Relaxed surfaces of LiSc2Te4 (R-3m)

Miller indices refer to the conventional cell with roughly a = 4.1 Å, c = 40.2 Å. A slab's termination, or an adsorbate's site, needn't be the most stable one. Unless it was free, the lattice is the bulk crystal's, which may come from another functional.

A (0001) slab (LiSc2Te4), relaxed in RPBE:
7
Lattice="4.0661 0 0 -2.033 3.5213 0 0 0 25.3805" pbc="T T F"
Te 0 0 7.244
Sc 0 2.348 8.991
Te 2.033 1.174 10.821
Li 0 0 12.69
Te 0 2.348 14.56
Sc 2.033 1.174 16.39
Te 0 0 18.137

A (0001) slab with CO added as an adsorbate (CLi3OSc6Te12), relaxed in RPBE with the first 15 atoms held:
23
Lattice="0 7.0427 0 -6.0991 3.5213 0 0 0 25.3805" pbc="T T F"
Te 0 0 5.994
Te -2.033 3.521 5.994
Te -4.066 7.043 5.994
Sc -4.066 2.348 7.741
Sc 0 2.348 7.741
Sc -2.033 5.869 7.741
Te -2.033 1.174 9.571
Te -4.066 4.695 9.571
Te 0 4.695 9.571
Li 0 0 11.44
Li -2.033 3.521 11.44
Li -4.066 7.043 11.44
Te -4.066 2.348 13.31
Te 0 2.348 13.31
Te -2.033 5.869 13.31
Sc -4.066 4.695 15.142
Sc 0.001 4.695 15.141
Sc -2.034 8.216 15.141
Te -2.032 3.521 16.885
Te -4.066 7.043 16.886
Te -0.001 7.042 16.885
O -4.066 4.941 21.194
C -4.066 3.805 21.291

A (0001) slab with CO2H added as an adsorbate (CHLi3O2Sc6Te12), relaxed in RPBE with the first 15 atoms held:
25
Lattice="0 7.0427 0 -6.0991 3.5213 0 0 0 25.3805" pbc="T T F"
Te 0 0 5.994
Te -2.033 3.521 5.994
Te -4.066 7.043 5.994
Sc -4.066 2.348 7.741
Sc 0 2.348 7.741
Sc -2.033 5.869 7.741
Te -2.033 1.174 9.571
Te -4.066 4.695 9.571
Te 0 4.695 9.571
Li 0 0 11.44
Li -2.033 3.521 11.44
Li -4.066 7.043 11.44
Te -4.066 2.348 13.31
Te 0 2.348 13.31
Te -2.033 5.869 13.31
Sc -2.133 1.239 15.109
Sc -0.015 4.569 15.113
Sc -3.96 4.75 15.1
Te -6.091 3.524 16.704
Te -2.037 3.518 16.878
Te -4.068 7.042 16.881
H -5.023 5.243 18.74
C -6.086 3.657 18.998
O -5.406 4.699 19.47
O -0.558 6.351 19.64
